Relaxed crystal structures

Sr2NbO4 (P4/mmm), relaxed in r2SCAN+rVV10:
{"group": "P4/mmm", "cell": {"a": 3.977, "c": 12.945}, "sites": [["Sr", "1c", 0.5, 0.5, 0], ["Sr", "2h", 0.5, 0.5, 0.3038], ["Sr", "1b", 0, 0, 0.5], ["Nb", "2g", 0, 0, 0.1564], ["O", "1a", 0, 0, 0], ["O", "4i", 0, 0.5, 0.1562], ["O", "2g", 0, 0, 0.3161], ["O", "1d", 0.5, 0.5, 0.5]]}

Sr4Nb3O9 (Immm), relaxed in r2SCAN+rVV10:
{"group": "Immm", "cell": {"a": 4.027, "b": 3.973, "c": 28.879}, "sites": [["Sr", "4i", 0, 0, 0.4294], ["Sr", "4i", 0, 0, 0.2958], ["Nb", "2a", 0, 0, 0], ["Nb", "4i", 0, 0, 0.141], ["O", "2b", 0, 0.5, 0.5], ["O", "4i", 0, 0, 0.0705], ["O", "4j", 0.5, 0, 0.1402], ["O", "4j", 0.5, 0, 0.359], ["O", "4i", 0, 0, 0.2123]]}

SrLaNbO4 (I4mm), relaxed in r2SCAN+rVV10:
{"group": "I4mm", "cell": {"a": 4.015, "c": 12.669}, "sites": [["La", "2a", 0, 0, 0.352], ["Sr", "2a", 0, 0, 0.6424], ["Nb", "2a", 0, 0, -0.0017], ["O", "4b", 0, 0.5, 0.9969], ["O", "2a", 0, 0, 0.1722], ["O", "2a", 0, 0, 0.8289]]}

SrNb6O (P4/nmm), relaxed in r2SCAN+rVV10:
{"group": "P4/nmm", "origin": 2, "cell": {"a": 3.427, "c": 24.308}, "sites": [["Sr", "2c", 0.25, 0.25, 0.9459], ["O", "2c", 0.25, 0.25, 0.0587], ["Nb", "2c", 0.25, 0.25, 0.1501], ["Nb", "2c", 0.25, 0.25, 0.7942], ["Nb", "2c", 0.25, 0.25, 0.2738], ["Nb", "2c", 0.25, 0.25, 0.6615], ["Nb", "2c", 0.25, 0.25, 0.4021], ["Nb", "2c", 0.25, 0.25, 0.5319]]}

Sr2NbO4 (P4/mmm), relaxed in r2SCAN:
{"group": "P4/mmm", "cell": {"a": 3.989, "c": 12.975}, "sites": [["Sr", "1c", 0.5, 0.5, 0], ["Sr", "2h", 0.5, 0.5, 0.3037], ["Sr", "1b", 0, 0, 0.5], ["Nb", "2g", 0, 0, 0.1564], ["O", "1a", 0, 0, 0], ["O", "4i", 0, 0.5, 0.1562], ["O", "2g", 0, 0, 0.3159], ["O", "1d", 0.5, 0.5, 0.5]]}

Sr2NbO4 (Pbam), relaxed in r2SCAN+rVV10:
{"group": "Pbam", "cell": {"a": 5.964, "b": 9.855, "c": 3.449}, "sites": [["Sr", "4h", 0.0695, 0.3221, 0.5], ["Nb", "2a", 0, 0, 0], ["O", "4h", 0.2071, 0.0492, 0.5], ["O", "4g", 0.3706, 0.316, 0]]}

Sr2NbO4 (Cmce), relaxed in r2SCAN+rVV10:
{"group": "Cmce", "cell": {"a": 5.632, "b": 12.706, "c": 5.664}, "sites": [["Sr", "8f", 0, 0.3529, 0.0067], ["Nb", "4a", 0, 0, 0], ["O", "8e", 0.25, 0.0054, 0.25], ["O", "8f", 0, 0.1638, 0.9798]]}
